Relaxed point defects in Cu2S5Al3PMg (P-4m2)

Each is one defect in a periodic cell, named by the atoms that it adds and removes. Nearby atoms may have rearranged, and its site needn't be the most stable one. Unless it was free, the lattice is the bulk crystal's, which may come from another functional.

P in place of one Cu atom (Al24Cu15Mg8P9S40, charge +1, atomic moments summing to 0.5 μB), loosely relaxed in r2SCAN:
96
Lattice="7.5728 7.5728 0 -7.5728 7.5728 0 0 0 16.2251" pbc="T T T"
Cu -0.002 3.789 0.005
Cu -0.003 7.572 0.002
Cu -0.003 11.354 0.004
P -0.006 15.092 0.444
S -1.904 3.795 1.312
S 1.901 3.797 1.312
S -1.921 7.575 1.295
S 1.917 7.575 1.295
S -1.905 11.354 1.312
S 1.901 11.353 1.311
S -5.539 7.576 1.472
S 5.529 7.577 1.479
Al -1.927 5.688 2.605
Al 1.922 5.689 2.605
Al -1.927 9.461 2.605
Al 1.923 9.461 2.605
Al -1.959 2.001 2.7
Al 1.953 2 2.697
Al -1.959 13.151 2.699
Al 1.953 13.151 2.697
S -3.757 5.666 3.948
S -3.758 9.481 3.948
P -0.002 1.915 3.997
P -0.003 5.676 3.964
S 3.751 5.664 3.951
P -0.002 9.468 3.964
S 3.751 9.482 3.951
P -0.002 13.236 3.997
Cu -3.784 7.573 5.241
Cu 3.779 7.572 5.24
Cu -3.79 3.788 5.288
Cu 3.784 3.785 5.288
Al -0.002 7.572 5.345
Al -0.002 0.002 5.366
Al -0.002 3.808 5.387
Al -0.002 11.339 5.384
S -1.894 3.79 6.625
S 1.89 3.79 6.625
S -5.676 7.572 6.582
S -1.893 7.572 6.58
S 1.888 7.573 6.581
S 5.673 7.572 6.581
S -1.892 11.356 6.624
S 1.888 11.356 6.624
Mg -1.876 1.879 8.113
Mg 1.879 1.88 8.113
Mg -5.693 5.692 8.114
Mg -1.876 5.699 8.114
Mg 1.878 5.699 8.114
Mg -1.876 9.446 8.113
Mg 1.879 9.446 8.113
Mg -1.877 13.265 8.114
S 0.001 1.898 9.632
S -3.784 5.686 9.589
S 0.001 5.685 9.63
S 3.787 5.686 9.59
S -3.785 9.46 9.588
S 0.001 9.461 9.63
S 3.787 9.46 9.588
S 0.001 13.248 9.632
Al -3.775 7.574 10.841
Al 3.777 7.574 10.84
Al 0.001 0 10.86
Cu -3.783 3.786 10.936
Cu 3.787 3.786 10.936
Al 0.002 7.573 10.872
Cu 0.002 3.796 10.991
Cu 0.002 11.35 10.99
P -5.664 7.575 12.222
P -1.896 7.572 12.248
P 1.899 7.573 12.247
P 5.666 7.575 12.223
S -1.911 3.817 12.262
S 1.916 3.818 12.262
S -1.913 11.327 12.259
S 1.917 11.325 12.259
Al -1.905 1.958 13.54
Al 1.91 1.958 13.539
Al -1.911 13.189 13.532
Al 1.917 13.188 13.53
Al -1.889 5.644 13.6
Al 1.893 5.645 13.6
Al -1.889 9.501 13.599
Al 1.894 9.501 13.6
S 0.003 2.024 14.777
S 0.003 13.105 14.757
S -3.8 5.662 14.886
S 0.002 5.678 14.905
S 3.803 5.662 14.885
S -3.799 9.485 14.886
S 0.002 9.465 14.905
S 3.804 9.484 14.886
Cu -3.788 3.787 16.216
Cu 3.784 3.787 16.216
Cu -3.787 7.574 16.165
Cu 3.787 7.573 16.168

Cu in place of one S atom (Al24Cu17Mg8P8S39, charge -1), loosely relaxed in r2SCAN:
96
Lattice="7.5728 7.5728 0 -7.5728 7.5728 0 0 0 16.2251" pbc="T T T"
Cu -0.015 3.848 0.068
Cu -0.111 7.573 0.07
Cu -0.013 11.294 0.071
Cu -4.482 7.572 1.147
S -1.915 3.8 1.337
S 1.913 3.979 1.279
S 1.929 7.574 1.293
S 1.911 11.173 1.29
S -1.914 11.342 1.339
S -2.117 7.568 1.36
S 5.891 7.57 1.372
Cu -6.757 7.573 1.602
Al -5.5 9.517 2.335
Al -5.518 5.631 2.359
Al 1.957 5.741 2.639
Al 1.958 9.405 2.643
Al -1.846 1.944 2.663
Al -1.971 5.681 2.665
Al -1.969 9.458 2.665
Al -1.846 13.198 2.664
P 0.112 1.915 3.94
S 3.835 5.709 3.924
S 3.837 9.432 3.925
P 0.106 13.209 3.949
S -3.8 5.605 3.968
P 0.008 5.69 3.984
S -3.798 9.538 3.965
P 0.008 9.454 3.987
Cu -3.779 7.572 5.171
Cu -3.735 3.736 5.286
Al 0.047 3.772 5.349
Al -7.51 7.565 5.28
Cu 3.823 7.571 5.279
Cu -3.736 11.407 5.284
Al -0.005 7.571 5.366
Al 0.039 11.363 5.364
S -1.84 3.772 6.636
S 1.927 3.806 6.634
S -5.651 7.573 6.587
S -1.906 7.57 6.595
S 1.905 7.57 6.599
S 5.746 7.572 6.571
S 1.928 11.332 6.638
S -1.849 11.358 6.646
Mg -1.859 1.863 8.103
Mg 1.881 1.882 8.092
Mg -1.881 5.686 8.109
Mg 1.881 5.698 8.122
Mg -1.884 9.447 8.118
Mg 1.879 9.441 8.125
Mg -1.859 13.278 8.101
Mg 1.88 13.262 8.089
S 0.012 1.897 9.645
S -3.796 5.683 9.6
S -0.002 5.688 9.644
S 3.799 5.689 9.6
S -3.798 9.459 9.607
S -0.003 9.456 9.65
S 3.797 9.458 9.602
S 0.011 13.25 9.643
Al -7.567 7.573 10.876
Al -3.797 7.569 10.864
Al -0.016 7.571 10.901
Al 3.781 7.573 10.861
Cu -0.007 3.794 11.013
Cu 3.763 3.788 10.968
Cu -0.001 11.354 11.012
Cu 3.764 11.358 10.968
P 5.674 7.573 12.243
S -1.923 3.823 12.288
S 1.889 3.807 12.314
P -5.683 7.576 12.265
P -1.92 7.577 12.26
P 1.895 7.573 12.261
S -1.919 11.33 12.281
S 1.892 11.343 12.319
Al 1.928 1.947 13.622
Al -1.915 1.963 13.568
Al -1.955 5.657 13.645
Al 1.873 5.652 13.638
Al -1.951 9.499 13.641
Al 1.874 9.495 13.638
Al -1.913 13.186 13.568
Al 1.926 13.205 13.624
S -0.022 2.017 14.864
S -3.82 5.711 14.946
S -0.036 5.703 14.914
S 3.803 5.683 14.893
S -3.814 9.443 14.936
S -0.034 9.447 14.913
S 3.802 9.467 14.895
S -0.022 13.132 14.867
Cu 7.186 7.577 15.68
Cu -3.788 3.797 16.201
Cu 3.903 7.575 16.217
Cu -3.783 11.353 16.199

Cu in place of one S atom (Al24Cu17Mg8P8S39, charge -3), loosely relaxed in r2SCAN:
96
Lattice="7.5728 7.5728 0 -7.5728 7.5728 0 0 0 16.2251" pbc="T T T"
Cu -0.026 3.889 0.077
Cu 3.794 3.887 0.059
Cu -0.025 11.254 0.076
Cu 3.794 11.258 0.059
Cu -5.67 7.576 0.458
S 1.891 3.933 1.304
S 1.906 7.572 1.331
S 1.891 11.212 1.304
S -1.909 3.785 1.393
S -1.831 7.571 1.419
S 5.602 7.57 1.411
S -1.909 11.358 1.393
Al -5.647 5.842 2.15
Al -5.646 9.304 2.153
Al 1.932 5.713 2.643
Al 1.932 9.431 2.643
Al -1.967 5.667 2.682
Al 5.654 5.667 2.682
Al -1.966 9.475 2.682
Al 5.654 9.475 2.681
S -3.886 5.683 3.827
S -3.884 9.46 3.828
P 0.079 1.888 3.893
P 0.081 13.256 3.894
P -0.004 5.674 4.018
S 3.78 5.674 3.977
P -0.003 9.469 4.018
S 3.781 9.47 3.977
Cu -3.805 7.571 5.142
Cu -3.787 3.852 5.23
Cu -3.787 11.291 5.23
Al 0.032 3.731 5.33
Al -7.527 7.573 5.263
Cu 3.8 7.572 5.281
Al 0.03 11.411 5.33
Al -0.029 7.571 5.379
S -1.872 3.772 6.611
S 1.902 3.754 6.633
S -5.669 7.57 6.578
S -1.941 7.572 6.591
S 1.878 7.572 6.614
S 5.737 7.572 6.575
S -1.873 11.37 6.611
S 1.901 11.388 6.632
Mg -1.839 1.867 8.125
Mg -5.697 5.721 8.133
Mg -1.914 5.684 8.122
Mg 1.878 5.669 8.108
Mg -5.699 9.42 8.133
Mg -1.914 9.459 8.122
Mg 1.878 9.474 8.108
Mg -1.84 13.276 8.125
S -3.81 5.711 9.633
S -0.004 5.662 9.613
S 3.79 5.668 9.577
S -3.812 9.43 9.633
S -0.005 9.478 9.613
S 3.791 9.474 9.575
S 0.023 1.86 9.675
S 0.023 13.284 9.674
Al 0.007 7.57 10.84
Al 3.774 7.571 10.821
Cu 3.653 3.78 11.026
Al -7.5 7.571 11.006
Al -3.861 7.571 10.981
Cu 3.653 11.361 11.024
Cu 0.125 3.784 11.06
Cu 0.125 11.357 11.056
S -1.904 3.785 12.17
P -1.876 7.572 12.223
P 1.896 7.569 12.209
P 5.645 7.571 12.223
S -1.903 11.358 12.169
S 1.898 3.672 12.456
P -5.672 7.572 12.462
S 1.897 11.466 12.451
Al -1.805 5.596 13.525
Al 1.888 5.582 13.532
Al 5.584 5.595 13.526
Al -1.805 9.548 13.525
Al 5.584 9.548 13.526
Al 1.889 9.558 13.529
Al -5.684 6.238 14.5
Al -5.683 8.917 14.492
S 0.028 5.697 14.867
S 3.75 5.696 14.86
S 0.029 9.446 14.866
S 3.749 9.448 14.861
S -0.266 2.033 14.959
S -3.528 5.543 14.956
S -3.526 9.601 14.957
S -0.265 13.108 14.957
Cu -3.238 7.572 15.89
Cu 7.042 7.57 15.895
Cu -0.008 7.572 16.211
Cu 3.795 7.572 16.188

Cu in place of one S atom (Al24Cu17Mg8P8S39, charge -2, atomic moments summing to 0.5 μB), loosely relaxed in r2SCAN:
96
Lattice="7.5728 7.5728 0 -7.5728 7.5728 0 0 0 16.2251" pbc="T T T"
Cu -0.021 3.878 0.077
Cu 3.793 3.878 0.06
Cu -0.02 11.264 0.075
Cu 3.792 11.264 0.059
Cu -5.668 7.578 0.418
S 1.893 3.839 1.311
S 1.907 7.572 1.325
S 1.893 11.306 1.311
S -1.908 3.785 1.38
S -1.837 7.571 1.409
S 5.614 7.572 1.398
S -1.907 11.358 1.381
Al -5.645 5.893 2.291
Al -5.644 9.254 2.295
Al 1.93 5.68 2.617
Al 1.93 9.465 2.616
Al -1.951 5.666 2.67
Al 5.643 5.67 2.667
Al -1.952 9.476 2.67
Al 5.644 9.474 2.668
S -3.861 5.695 3.847
P 0.057 1.872 3.911
S -3.861 9.449 3.85
P 0.057 13.27 3.908
P 0.004 5.667 4.005
S 3.773 5.671 3.958
P 0.004 9.479 4.004
S 3.773 9.473 3.957
Cu -3.791 3.838 5.23
Cu -3.795 7.571 5.182
Cu -3.791 11.307 5.232
Al 0.037 3.738 5.332
Al -7.554 7.57 5.301
Cu 3.788 7.572 5.266
Al 0.038 11.406 5.332
Al -0.008 7.573 5.363
S -1.873 3.777 6.595
S 1.904 3.763 6.63
S -5.676 7.571 6.583
S -1.912 7.571 6.591
S 1.883 7.571 6.615
S 5.706 7.571 6.589
S -1.872 11.366 6.595
S 1.906 11.38 6.63
Mg -1.871 1.882 8.124
Mg -5.696 5.714 8.13
Mg -1.887 5.678 8.119
Mg 1.879 5.672 8.12
Mg -5.695 9.429 8.129
Mg -1.888 9.464 8.118
Mg 1.878 9.47 8.119
Mg -1.871 13.26 8.124
S -3.794 5.686 9.616
S 0.005 5.654 9.642
S 3.779 5.655 9.612
S -3.794 9.453 9.616
S 0.004 9.485 9.64
S 3.779 9.483 9.609
S 0.006 1.879 9.653
S 0.005 13.261 9.653
Al 3.767 7.57 10.842
Al -7.546 7.57 10.933
Al -3.815 7.569 10.907
Al 0.013 7.57 10.858
Cu 0.127 3.77 11.083
Cu 3.648 3.767 11.061
Cu 0.126 11.368 11.083
Cu 3.648 11.37 11.06
S -1.903 3.786 12.2
P -1.882 7.571 12.231
P 1.894 7.569 12.241
P 5.651 7.57 12.231
S -1.904 11.355 12.2
P -5.672 7.57 12.316
S 1.893 3.622 12.511
S 1.893 11.516 12.506
Al -1.821 5.602 13.545
Al 5.599 5.599 13.543
Al -1.821 9.54 13.547
Al 5.598 9.542 13.544
Al 1.887 5.573 13.566
Al 1.887 9.57 13.562
Al -5.686 6.177 14.238
Al -5.686 9.003 14.207
S 0.018 5.689 14.887
S 3.759 5.687 14.88
S 0.019 9.452 14.886
S 3.759 9.454 14.879
S -0.221 2.015 14.954
S -3.575 5.562 14.954
S -3.576 9.578 14.956
S -0.221 13.127 14.953
Cu -3.273 7.57 15.918
Cu 7.081 7.571 15.913
Cu -0.002 7.571 16.215
Cu 3.793 7.571 16.192

Cu in place of one S atom (Al24Cu17Mg8P8S39, charge -4, atomic moments summing to 0.3 μB), loosely relaxed in r2SCAN:
96
Lattice="7.5728 7.5728 0 -7.5728 7.5728 0 0 0 16.2251" pbc="T T T"
Cu -0.02 3.882 0.068
Cu 3.795 3.885 0.052
Cu -0.02 11.26 0.067
Cu 3.794 11.258 0.052
Cu -5.681 7.577 0.518
S 1.895 3.917 1.306
S 1.908 7.572 1.336
S 1.894 11.229 1.306
S -1.906 3.782 1.393
S -1.758 7.571 1.414
S 5.542 7.572 1.404
S -1.905 11.361 1.393
Al -5.635 5.885 2.124
Al -5.635 9.263 2.129
Al 1.935 5.706 2.636
Al 1.935 9.439 2.636
Al -1.965 5.676 2.668
Al 5.664 5.68 2.671
Al -1.965 9.467 2.667
Al 5.664 9.464 2.671
S -3.876 5.68 3.829
S -3.875 9.465 3.831
P 0.089 1.893 3.892
P 0.089 13.249 3.89
P -0.003 5.673 4.015
S 3.786 5.667 3.974
P -0.003 9.472 4.013
S 3.786 9.476 3.973
Cu -3.807 7.572 5.133
Cu -3.782 3.855 5.23
Al -7.53 7.571 5.247
Cu -3.782 11.289 5.233
Al 0.024 3.729 5.327
Cu 3.807 7.572 5.265
Al 0.025 11.414 5.327
Al -0.029 7.573 5.368
S 1.9 3.748 6.632
S -1.873 3.773 6.624
S -5.674 7.571 6.572
S -1.941 7.571 6.585
S 1.881 7.571 6.601
S 5.74 7.571 6.571
S -1.873 11.37 6.625
S 1.901 11.395 6.631
Mg -1.832 1.861 8.128
Mg -5.697 5.728 8.134
Mg -1.927 5.692 8.125
Mg 1.875 5.67 8.094
Mg -5.697 9.415 8.134
Mg -1.928 9.45 8.124
Mg 1.875 9.473 8.093
Mg -1.833 13.282 8.128
S -3.819 5.723 9.641
S -0.008 5.673 9.595
S 3.787 5.671 9.561
S -3.819 9.42 9.642
S -0.009 9.465 9.594
S 3.787 9.468 9.559
S 0.029 1.844 9.677
S 0.028 13.298 9.677
Al 0.001 7.569 10.838
Al 3.781 7.57 10.812
Cu 0.116 3.791 11.029
Cu 3.654 3.789 11.006
Al -7.482 7.571 11.043
Al -3.887 7.571 11.019
Cu 0.113 11.349 11.024
Cu 3.656 11.352 11.001
S -1.905 3.788 12.151
P -1.878 7.571 12.223
P 1.899 7.569 12.193
P 5.642 7.571 12.224
S -1.905 11.354 12.151
S 1.89 3.697 12.413
S 1.89 11.44 12.404
P -5.676 7.57 12.529
Al -1.812 5.592 13.524
Al 1.886 5.582 13.512
Al 5.586 5.588 13.519
Al -1.811 9.551 13.523
Al 1.886 9.558 13.509
Al 5.585 9.554 13.519
Al -5.687 6.268 14.635
Al -5.688 8.887 14.625
S 3.741 5.69 14.844
S 3.74 9.453 14.843
S 0.034 5.69 14.852
S 0.035 9.453 14.851
S -0.289 2.03 14.954
S -3.511 5.548 14.96
S -3.509 9.594 14.96
S -0.287 13.113 14.953
Cu -3.342 7.57 16.04
Cu 7.132 7.571 16.022
Cu 0.02 7.572 16.173
Cu 3.777 7.572 16.152

Cu in place of one P atom (Al24Cu17Mg8P7S40, charge +2), loosely relaxed in r2SCAN:
96
Lattice="7.5728 7.5728 0 -7.5728 7.5728 0 0 0 16.2251" pbc="T T T"
Cu 0.01 3.756 0.01
Cu -7.569 7.573 0.02
Cu 0.005 7.572 0.022
Cu 0.01 11.388 0.011
Cu 3.788 3.867 0.075
Cu 3.788 11.276 0.075
S -1.882 3.78 1.303
S 1.896 3.779 1.319
S -5.659 7.573 1.298
S -1.91 7.573 1.289
S 1.909 7.573 1.309
S 5.672 7.573 1.296
S -1.882 11.364 1.303
S 1.896 11.366 1.318
Al -5.636 5.685 2.616
Al -1.931 5.683 2.601
Al 1.935 5.684 2.615
Al 5.643 5.687 2.608
Al -5.636 9.459 2.616
Al -1.931 9.462 2.601
Al 1.935 9.461 2.615
Al 5.642 9.458 2.608
S -3.78 5.672 3.912
S 3.792 5.673 3.914
S -3.78 9.473 3.912
S 3.792 9.472 3.914
P -0.001 1.91 3.968
P -0.004 5.687 3.961
P -0.004 9.458 3.961
P -0.001 13.236 3.969
Cu 3.783 3.787 5.248
Cu -3.779 7.573 5.212
Cu 3.789 7.573 5.225
Cu 3.783 11.359 5.248
Al 7.564 7.573 5.32
Al -0.004 3.803 5.354
Al -0.006 7.573 5.352
Al -0.004 11.342 5.354
S -1.901 3.813 6.617
S 1.891 3.788 6.618
S -5.68 7.572 6.561
S -1.909 7.572 6.594
S 1.897 7.572 6.586
S 5.684 7.573 6.59
S -1.901 11.331 6.617
S 1.89 11.357 6.618
Mg -1.904 1.905 8.064
Mg -5.673 5.704 8.064
Mg -1.923 5.709 8.123
Mg 1.866 5.696 8.099
Mg -5.673 9.44 8.064
Mg -1.922 9.436 8.122
Mg 1.866 9.448 8.1
Mg -1.904 13.24 8.064
S 0.019 1.92 9.642
S -0.029 5.686 9.64
S 3.789 5.683 9.602
S -0.029 9.458 9.64
S 3.789 9.461 9.603
S 0.019 13.224 9.642
S -3.842 5.708 9.675
S -3.841 9.438 9.675
Al 7.201 7.572 10.602
Al 3.75 7.572 10.846
Al -3.811 7.573 10.928
Al -0.012 7.572 10.862
Cu -0.014 3.825 11.012
Cu 3.787 3.803 10.964
Cu -0.014 11.319 11.012
Cu 3.787 11.343 10.964
S -1.901 3.784 12.292
S 1.898 3.778 12.275
P -1.906 7.572 12.336
P 1.878 7.572 12.256
P 5.66 7.573 12.276
S -1.901 11.36 12.292
S 1.898 11.367 12.275
Cu -4.227 7.572 13.373
Al -1.88 1.955 13.614
Al 1.911 1.983 13.624
Al -1.808 5.592 13.634
Al 1.908 5.634 13.613
Al 1.907 9.51 13.613
Al -1.808 9.552 13.634
Al -1.881 13.19 13.614
Al 1.911 13.16 13.625
S 0.027 1.873 14.878
S -3.743 5.635 14.903
S 0.043 5.657 14.933
S 3.802 5.671 14.889
S -3.742 9.51 14.903
S 0.043 9.487 14.934
S 3.802 9.473 14.889
S 0.026 13.271 14.878
Cu -3.797 7.572 16.153
Cu 3.785 7.572 16.211

Cu in place of one P atom (Al24Cu17Mg8P7S40, charge -2), loosely relaxed in r2SCAN:
96
Lattice="7.5728 7.5728 0 -7.5728 7.5728 0 0 0 16.2251" pbc="T T T"
Cu -0.016 7.583 -0.001
Cu -0.037 11.316 0
Cu -0.022 3.886 0.078
Cu 3.805 11.242 0.071
S 1.919 3.792 1.31
S -5.678 7.57 1.287
S -1.912 7.576 1.327
S 1.898 7.57 1.304
S 5.664 7.56 1.334
S -1.924 11.346 1.324
S 1.88 11.341 1.317
S -1.901 3.781 1.396
Al -5.651 5.683 2.578
Al -1.942 5.694 2.627
Al 1.934 5.679 2.592
Al 5.636 5.667 2.604
Al 5.648 9.444 2.632
Al -5.63 9.455 2.58
Al -1.932 9.462 2.607
Al 1.934 9.458 2.598
S -3.812 5.692 3.913
S 3.782 5.675 3.913
S -3.788 9.473 3.915
S 3.778 9.455 3.922
P 0.025 1.872 3.965
P 0.01 5.678 3.966
P 0.005 9.472 3.966
P 0.002 13.246 3.96
Cu -3.795 7.581 5.239
Cu 3.788 7.562 5.24
Cu 3.754 11.365 5.224
Al 0.027 3.775 5.336
Al 0.015 7.576 5.339
Cu -3.768 11.363 5.253
Al -7.555 7.56 5.357
Al 0 11.359 5.357
S -1.891 3.787 6.528
S 1.91 3.815 6.598
S 5.687 7.549 6.581
S -5.673 7.562 6.604
S -1.879 7.591 6.565
S 1.897 7.578 6.593
S 1.88 11.342 6.612
S -1.878 11.379 6.624
Mg -1.826 5.675 8.05
Mg 1.913 5.7 8.142
Mg 1.871 9.45 8.149
Mg -5.661 9.479 8.118
Mg -1.858 9.464 8.129
Mg 5.653 9.472 8.058
Mg 1.86 13.241 8.15
Mg -1.836 13.272 8.184
S -0.041 2.105 9.497
S -3.718 5.467 9.458
S 3.802 5.631 9.632
S 0.009 5.766 9.611
S -3.755 9.396 9.561
S 3.795 9.397 9.593
S 0.009 9.532 9.662
S 0.023 13.393 9.681
Al -4.026 7.336 10.735
Al 0.31 0.323 10.869
Al 3.847 7.534 10.899
Al -0.047 7.624 10.912
Cu 0.009 3.89 11.01
Cu -3.823 11.272 10.992
Cu 3.754 11.271 11.007
Cu 0.035 11.462 11.021
P -2.015 7.539 12.182
P 1.903 7.569 12.239
P 5.799 7.614 12.2
S -1.902 3.783 12.308
S 1.869 3.787 12.344
Cu -5.595 7.549 12.329
S -1.9 11.365 12.29
S 1.906 11.351 12.372
Al 1.59 1.807 13.581
Al 1.926 5.641 13.599
Al -1.886 5.654 13.604
Al -2.013 9.473 13.556
Al 1.838 9.49 13.607
Al 5.636 9.493 13.618
Al -1.787 13.245 13.573
Al -5.468 5.741 13.66
S 0.031 5.698 14.897
S 3.849 5.674 14.863
S -0.087 9.446 14.871
S 3.731 9.432 14.906
S -3.887 9.47 14.854
S 0.045 13.195 14.93
S -0.165 1.979 15.051
S -3.638 5.574 15.054
Cu 3.792 7.533 16.203
Cu -3.779 7.591 16.154
Cu -3.778 11.34 16.16
Cu -0.03 15.113 16.182

Cu in place of one P atom (Al24Cu17Mg8P7S40, charge -4), loosely relaxed in r2SCAN:
96
Lattice="7.5728 7.5728 0 -7.5728 7.5728 0 0 0 16.2251" pbc="T T T"
Cu 3.838 3.847 0.032
Cu 0 7.572 0.01
Cu 3.839 11.297 0.032
Cu -0.013 3.835 0.056
Cu -0.013 11.309 0.056
S 1.922 3.799 1.336
S -5.654 7.572 1.286
S -1.895 7.573 1.349
S 1.925 7.573 1.319
S 5.701 7.572 1.341
S 1.922 11.345 1.336
S -1.884 3.787 1.395
S -1.885 11.358 1.395
Al -5.629 5.692 2.581
Al -1.929 5.689 2.635
Al 1.949 5.682 2.606
Al 5.67 5.691 2.63
Al -5.629 9.452 2.58
Al -1.928 9.456 2.635
Al 1.949 9.463 2.607
Al 5.669 9.453 2.629
S -3.795 5.688 3.931
S 3.798 5.682 3.926
S -3.795 9.457 3.93
S 3.798 9.464 3.926
P 0.036 1.885 3.982
P 0.022 5.685 3.977
P 0.022 9.457 3.979
P 0.036 13.263 3.984
Cu 3.787 7.573 5.244
Cu 3.777 3.783 5.252
Cu -3.79 7.573 5.278
Cu 3.777 11.363 5.252
Al 0.03 3.784 5.36
Al -7.539 7.574 5.383
Al 0.021 7.57 5.364
Al 0.03 11.36 5.359
S -1.879 3.791 6.564
S 1.902 3.785 6.626
S -5.666 7.572 6.634
S -1.868 7.573 6.585
S 1.908 7.573 6.607
S 5.682 7.572 6.572
S -1.878 11.353 6.564
S 1.901 11.36 6.625
Mg -1.851 5.675 8.122
Mg 5.666 5.674 8.111
Mg -1.851 9.47 8.122
Mg 5.667 9.47 8.111
Mg 1.884 1.887 8.216
Mg 1.882 5.687 8.16
Mg 1.883 9.459 8.16
Mg 1.885 13.257 8.217
S -3.716 5.616 9.535
S -3.717 9.529 9.535
S -0.067 1.951 9.562
S 0.011 5.7 9.64
S 3.783 5.705 9.607
S 0.011 9.444 9.64
S 3.784 9.44 9.607
S -0.068 13.194 9.562
Al -7.324 7.572 10.933
Al -4.024 7.574 10.928
Al -0.019 7.572 10.946
Al 3.818 7.572 10.929
Cu 0.033 3.786 11.012
Cu 3.78 3.788 10.992
Cu 0.034 11.359 11.011
Cu 3.778 11.357 10.991
P -1.921 7.573 12.21
P 5.717 7.573 12.202
S -1.884 3.788 12.317
S 1.91 3.858 12.341
Cu -5.666 7.57 12.308
P 1.904 7.572 12.25
S 1.91 11.286 12.341
S -1.882 11.357 12.318
Al -5.655 5.771 13.487
Al -5.653 9.372 13.486
Al -1.824 1.897 13.593
Al -1.924 5.676 13.6
Al 1.906 5.668 13.613
Al -1.923 9.469 13.601
Al 1.906 9.476 13.613
Al -1.824 13.249 13.592
S 0.007 5.69 14.92
S 3.814 5.691 14.903
S 0.008 9.455 14.92
S 3.814 9.453 14.904
S -0.027 1.982 14.981
S -3.723 5.589 14.981
S -3.722 9.555 14.981
S -0.028 13.162 14.981
Cu -7.568 7.572 16.127
Cu -3.754 7.572 16.123
Cu 3.824 7.572 16.21

Cu in place of one P atom (Al24Cu17Mg8P7S40, charge +1, atomic moments summing to 0.4 μB), loosely relaxed in r2SCAN:
96
Lattice="7.5728 7.5728 0 -7.5728 7.5728 0 0 0 16.2251" pbc="T T T"
Cu 0.012 3.779 0.003
Cu -7.568 7.572 0.018
Cu 0.007 7.572 0.006
Cu 0.012 11.366 0.003
Cu 3.801 3.905 0.071
Cu 3.801 11.24 0.071
S -1.877 3.781 1.312
S 1.901 3.79 1.314
S -5.659 7.572 1.306
S -1.903 7.572 1.293
S 1.913 7.572 1.299
S 5.673 7.572 1.302
S -1.876 11.363 1.312
S 1.902 11.355 1.314
Al -5.638 5.678 2.613
Al -1.927 5.685 2.605
Al 1.931 5.689 2.612
Al 5.645 5.688 2.612
Al -5.638 9.467 2.613
Al -1.927 9.459 2.605
Al 1.931 9.455 2.612
Al 5.645 9.457 2.612
S -3.781 5.67 3.906
S 3.788 5.673 3.909
S -3.781 9.474 3.906
S 3.788 9.472 3.908
P 0.001 1.898 3.97
P -0.003 5.681 3.969
P -0.004 9.464 3.969
P 0.001 13.246 3.97
Cu -3.785 3.785 5.248
Cu 3.788 3.787 5.248
Cu -3.787 7.572 5.215
Cu 3.774 7.573 5.219
Al -7.572 7.572 5.344
Al -0.015 3.795 5.363
Al -0.017 7.572 5.358
Al -0.015 11.35 5.363
S -1.908 3.815 6.627
S 1.888 3.813 6.601
S -5.674 7.572 6.578
S -1.916 7.572 6.6
S 1.885 7.572 6.586
S 5.67 7.572 6.57
S -1.908 11.33 6.627
S 1.888 11.332 6.601
Mg 1.87 1.904 8.075
Mg 1.848 5.701 8.12
Mg 5.663 5.688 8.082
Mg 1.848 9.443 8.12
Mg 5.663 9.456 8.081
Mg 1.871 13.24 8.075
Mg -1.959 5.713 8.155
Mg -1.959 9.432 8.155
S -0.012 1.945 9.588
S -0.047 5.685 9.649
S 3.775 5.678 9.601
S -0.047 9.459 9.649
S 3.775 9.466 9.601
S -0.012 13.2 9.588
S -3.881 5.708 9.678
S -3.881 9.437 9.678
Al -7.425 7.573 10.714
Al 3.838 7.572 10.84
Al -0.064 7.572 10.875
Cu 0 3.795 10.995
Cu 3.78 3.795 10.966
Al -4.218 7.572 10.962
Cu 0 11.35 10.995
Cu 3.78 11.35 10.966
P 1.895 7.573 12.219
P 5.809 7.573 12.194
S -1.897 3.78 12.286
S 1.897 3.758 12.298
P -2.035 7.572 12.276
S -1.897 11.365 12.286
S 1.897 11.387 12.298
Cu -4.211 7.573 13.461
Al -1.849 1.916 13.568
Al -1.822 5.613 13.597
Al 1.913 5.645 13.593
Al -1.822 9.532 13.597
Al 1.913 9.5 13.594
Al -1.849 13.229 13.568
Al 1.927 1.969 13.667
Al 1.927 13.176 13.666
S 0.028 1.883 14.898
S -3.715 5.608 14.941
S 0.037 5.669 14.906
S 3.822 5.687 14.856
S -3.715 9.537 14.941
S 0.037 9.476 14.906
S 3.822 9.458 14.856
S 0.028 13.261 14.898
Cu -3.788 7.572 16.152
Cu 3.791 7.572 16.193
